Relaxed structures: Fm-3m Na2Se(110) on Fd-3m Lu2Ti2O7(110)

2 cells of Na2Se(110) on 1 of Lu2Ti2O7(110), with [001] along [1-10]; the film is strained by +4.3% and +4.3% in the plane and −2.6% along its normal. The learned potential PET-MAD placed the film on the substrate, for up to three pairs of terminations. DFT then relaxed up to 6 Å on each side of the interface, with the rest of the substrate held and the rest of the film rigid, and the same atoms of each slab alone.

The interface (24 Lu, 32 Na, 84 O, 16 Se and 24 Ti atoms), relaxed in r2SCAN+rVV10:
180
Lattice="7.0265 0 0 0 9.937 0 0 0 53.76" pbc="T T F"
O 1.916 7.409 7.083
O 5.103 7.409 7.079
Ti 3.511 8.386 7.376
Lu 7.025 8.839 7.412
O 2.132 9.895 7.552
O 4.899 9.895 7.555
O 0.001 0.979 8.518
O 3.514 1.992 8.888
O 7.024 4.833 8.899
Ti 1.836 1.094 8.997
Ti 5.19 1.095 8.996
O 3.51 5.107 9.018
Lu 1.76 6.287 9.056
Lu 5.262 6.286 9.057
O 7.024 7.701 9.12
O 3.513 7.898 9.1
O 1.466 2.564 10.325
O 5.559 2.562 10.331
O 1.921 9.927 10.446
O 5.104 9.928 10.445
Lu 3.515 3.628 10.484
Ti 0 3.838 10.457
Ti 3.514 8.68 10.925
Lu 0.001 8.559 11.03
O 1.419 5.017 11.091
O 5.603 5.015 11.087
O 2.077 7.5 11.159
O 4.949 7.501 11.162
Lu 1.696 1.398 12.53
Lu 5.332 1.404 12.526
O 3.513 2.57 12.475
O 0 2.934 12.52
O 3.51 9.61 12.512
O 7.024 0.06 12.598
O 3.515 5.457 12.602
Ti 1.768 6.138 12.573
Ti 5.266 6.137 12.574
O 0.001 7.045 12.595
O 1.467 4.968 14.031
O 5.559 4.968 14.031
O 2.046 7.453 14.031
O 4.981 7.453 14.031
Ti 0 3.726 14.321
Lu 3.513 3.726 14.321
Lu 0 8.695 14.321
Ti 3.513 8.695 14.321
O 2.046 0 14.61
O 4.981 0 14.61
O 1.467 2.484 14.61
O 5.559 2.484 14.61
O 0 0.409 16.077
Ti 1.757 1.242 16.077
Ti 5.27 1.242 16.077
O 3.513 2.075 16.077
O 0 4.559 16.077
O 3.513 4.968 16.077
Lu 1.757 6.211 16.077
Lu 5.27 6.211 16.077
O 0 7.453 16.077
O 3.513 7.862 16.077
O 2.046 0 17.545
O 4.981 0 17.545
O 1.467 2.484 17.545
O 5.559 2.484 17.545
Ti 0 3.726 17.834
Lu 3.513 3.726 17.834
Lu 0 8.695 17.834
Ti 3.513 8.695 17.834
O 1.467 4.968 18.123
O 5.559 4.968 18.123
O 2.046 7.453 18.123
O 4.981 7.453 18.123
O 0 0 19.591
Lu 1.757 1.242 19.591
Lu 5.27 1.242 19.591
O 3.513 2.484 19.591
O 0 2.893 19.591
O 3.513 5.378 19.591
Ti 1.757 6.211 19.591
Ti 5.27 6.211 19.591
O 0 7.044 19.591
O 3.513 9.528 19.591
O 1.467 4.968 21.058
O 5.559 4.968 21.058
O 2.046 7.453 21.058
O 4.981 7.453 21.058
Ti 0 3.726 21.347
Lu 3.513 3.726 21.347
Lu 0 8.695 21.347
Ti 3.513 8.695 21.347
O 2.046 0 21.637
O 4.981 0 21.637
O 1.467 2.484 21.637
O 5.559 2.484 21.637
O 7.022 0.474 23.049
Ti 1.746 1.169 23.086
Ti 5.272 1.175 23.082
O 3.508 2.095 23.067
O 7.015 4.66 23.142
O 3.52 5.029 23.053
Lu 1.841 6.383 23.139
Lu 5.217 6.359 23.098
O 3.526 7.877 23.131
O 0.006 7.527 23.16
O 4.913 0.045 24.539
O 1.433 2.52 24.498
O 5.574 2.528 24.512
O 2.064 0.019 24.555
Lu 3.498 3.596 24.639
Ti 7.022 3.709 24.718
Lu 0.029 8.59 25.136
O 1.625 4.949 25.174
O 5.419 4.961 25.2
Ti 3.511 8.81 25.181
O 2.043 7.507 25.272
O 5.021 7.545 25.307
O 7 0.179 26.526
Lu 1.734 1.33 26.538
Lu 5.247 1.336 26.512
O 3.479 2.723 26.534
O 0.01 2.973 26.512
Ti 1.71 6.046 26.629
Ti 5.366 6.107 26.613
O 0.039 6.959 26.738
O 3.502 9.835 26.7
O 3.537 5.977 27.114
O 1.432 4.874 28.07
O 5.655 4.987 28.123
Ti 0.02 3.398 28.245
Lu 3.679 3.964 28.267
O 1.376 2.218 28.543
O 5.444 2.398 28.476
Na 5.149 1.232 30.444
Na 1.833 6.331 30.426
Na 5.189 6.353 30.434
Na 1.884 1.226 30.512
Se 3.507 8.73 30.517
Se 3.473 3.928 30.911
Se 7.01 6.28 32.749
Se 7.003 1.31 32.772
Na 1.742 8.737 32.808
Na 5.254 8.751 32.811
Na 5.361 3.8 32.943
Na 1.609 3.802 32.957
Na 1.764 1.302 35.17
Na 5.221 1.303 35.171
Se 3.494 3.787 35.17
Na 1.764 6.271 35.17
Na 5.221 6.271 35.171
Se 3.494 8.756 35.17
Se 7.007 1.303 37.49
Na 1.708 3.787 37.491
Na 5.277 3.787 37.49
Se 7.007 6.271 37.49
Na 1.708 8.756 37.491
Na 5.277 8.755 37.49
Na 1.764 1.302 39.809
Na 5.221 1.303 39.81
Se 3.494 3.787 39.81
Na 1.764 6.271 39.809
Na 5.221 6.271 39.81
Se 3.494 8.756 39.81
Se 7.007 1.303 42.129
Na 1.708 3.787 42.13
Na 5.277 3.787 42.129
Se 7.007 6.271 42.129
Na 1.708 8.756 42.13
Na 5.277 8.755 42.129
Na 1.76 1.303 44.437
Na 5.216 1.303 44.434
Na 1.76 6.271 44.437
Na 5.216 6.272 44.434
Se 3.489 3.789 44.528
Se 3.489 8.758 44.528
Se 7.001 1.306 46.679
Na 1.511 3.79 46.675
Na 5.454 3.791 46.679
Se 7.001 6.274 46.679
Na 1.511 8.759 46.675
Na 5.454 8.76 46.679

The strained slab of Fm-3m Na2Se(110) alone (32 Na and 16 Se atoms), relaxed in r2SCAN+rVV10:
48
Lattice="7.0265 0 0 0 9.937 0 0 0 30.24" pbc="T T F"
Na 1.952 1.271 7.091
Na 5.036 1.27 7.095
Se 3.499 3.754 7.092
Na 1.952 6.239 7.091
Na 5.036 6.238 7.095
Se 3.499 8.722 7.092
Se 7.015 1.269 9.243
Se 7.015 6.237 9.243
Na 1.715 3.752 9.336
Na 5.287 3.751 9.333
Na 1.715 8.72 9.336
Na 5.287 8.719 9.333
Na 1.776 1.266 11.64
Na 5.233 1.267 11.641
Se 3.506 3.751 11.64
Na 1.776 6.234 11.64
Na 5.233 6.235 11.641
Se 3.506 8.719 11.64
Se 7.019 1.266 13.96
Na 1.72 3.751 13.961
Na 5.29 3.75 13.96
Se 7.019 6.235 13.96
Na 1.72 8.719 13.961
Na 5.29 8.719 13.96
Na 1.776 1.266 16.279
Na 5.233 1.267 16.28
Se 3.506 3.751 16.28
Na 1.776 6.234 16.279
Na 5.233 6.235 16.28
Se 3.506 8.719 16.28
Se 7.019 1.266 18.599
Na 1.72 3.751 18.6
Na 5.29 3.75 18.599
Se 7.019 6.235 18.599
Na 1.72 8.719 18.6
Na 5.29 8.719 18.599
Na 1.772 1.266 20.907
Na 5.228 1.267 20.904
Na 1.772 6.235 20.907
Na 5.228 6.235 20.904
Se 3.501 3.753 20.998
Se 3.501 8.721 20.998
Se 7.013 1.269 23.149
Na 1.523 3.754 23.145
Na 5.466 3.755 23.15
Se 7.013 6.238 23.149
Na 1.523 8.722 23.145
Na 5.466 8.723 23.15
